Relaxed structures: P-3m1 BaMg2As2(10-11) on P3m1 CuScS2(11-20)

3 cells of BaMg2As2(10-11) on 3 of CuScS2(11-20), with [11-2-3] along [1-101]; the film is strained by +1.5% and −1.5% in the plane and +0.2% along its normal. The learned potential PET-MAD placed the film on the substrate, for up to three pairs of terminations. DFT then relaxed up to 6 Å on each side of the interface, with the rest of the substrate held and the rest of the film rigid, and the same atoms of each slab alone.

The strained slab of P-3m1 BaMg2As2(10-11) alone (42 As, 21 Ba and 42 Mg atoms), relaxed in r2SCAN+rVV10:
105
Lattice="5.9824 6.4514 0 -11.9648 6.4514 0 0 0 35.84" pbc="T T F"
Mg -0.542 4.112 6.949
Mg -4.531 6.262 6.95
Mg -8.519 8.413 6.949
As 0.857 1.923 7.304
As -3.131 4.073 7.304
As -7.12 6.224 7.304
Ba 3.696 7.273 7.448
Ba -0.292 9.423 7.449
Ba -4.28 11.574 7.448
As 0.596 6.257 7.777
As -3.392 8.407 7.777
As -7.38 10.558 7.777
Mg 2.012 4.094 8.618
Mg -1.977 6.245 8.618
Mg -5.965 8.395 8.618
Mg 0.653 1.524 9.981
Mg -3.335 3.675 9.981
Mg -7.323 5.825 9.98
As -1.944 1.467 10.739
As -5.932 3.618 10.739
As -9.92 5.768 10.739
Ba 0.914 6.86 11.01
Ba -3.074 9.011 11.01
Ba -7.062 11.161 11.01
As 1.766 3.625 11.241
As -2.222 5.776 11.241
As -6.21 7.926 11.241
Mg -0.823 3.582 11.989
Mg -4.812 5.732 11.989
Mg -8.8 7.883 11.989
Mg 3.835 7.535 13.456
Mg -0.153 9.686 13.456
Mg -4.142 11.836 13.456
As 1.246 7.487 14.249
As -2.742 9.637 14.249
As -6.73 11.788 14.249
Ba 2.105 4.266 14.455
Ba -1.883 6.417 14.455
Ba -5.871 8.567 14.455
As -1.025 3.195 14.662
As -5.013 5.346 14.662
As -9.001 7.496 14.662
Mg 0.371 0.998 15.455
Mg -3.617 3.148 15.455
Mg -7.605 5.299 15.455
Mg 1.041 7.102 16.922
Mg -2.947 9.252 16.922
Mg -6.935 11.403 16.922
As 2.441 4.903 17.715
As -1.547 7.053 17.715
As -5.535 9.204 17.715
Ba -0.688 3.833 17.921
Ba -4.676 5.983 17.921
Ba -8.665 8.134 17.921
As 0.17 0.611 18.128
As -3.818 2.762 18.128
As -7.806 4.912 18.128
Mg 3.56 7.016 18.921
Mg -0.428 9.166 18.921
Mg -4.416 11.317 18.921
Mg 2.236 4.518 20.388
Mg -1.752 6.669 20.388
Mg -5.74 8.819 20.388
As -0.352 4.47 21.181
As -4.34 6.62 21.181
As -8.329 8.771 21.181
Ba 0.507 1.249 21.387
Ba -3.482 3.4 21.387
Ba -7.47 5.55 21.387
As 3.359 6.63 21.594
As -0.629 8.78 21.594
As -4.617 10.931 21.594
Mg 0.767 6.583 22.387
Mg -3.221 8.733 22.387
Mg -7.21 10.884 22.387
Mg -0.557 4.085 23.854
Mg -4.545 6.236 23.854
Mg -8.534 8.386 23.854
As 0.842 1.891 24.598
As -3.146 4.041 24.598
As -7.134 6.192 24.598
Ba 3.688 7.261 24.83
Ba -0.301 9.411 24.83
Ba -4.289 11.562 24.83
As 0.56 6.194 25.108
As -3.428 8.344 25.108
As -7.416 10.495 25.108
Mg 1.953 3.988 25.863
Mg -2.035 6.138 25.863
Mg -6.023 8.289 25.863
Mg 0.594 1.422 27.213
Mg -3.394 3.573 27.213
Mg -7.382 5.723 27.213
As -1.972 1.419 28.05
As -5.96 3.569 28.05
As -9.948 5.72 28.05
Ba 0.913 6.861 28.41
Ba -3.075 9.011 28.41
Ba -7.063 11.162 28.41
As 1.749 3.592 28.538
As -2.239 5.743 28.538
As -6.227 7.893 28.538
Mg -0.839 3.557 28.909
Mg -4.828 5.707 28.909
Mg -8.816 7.858 28.909
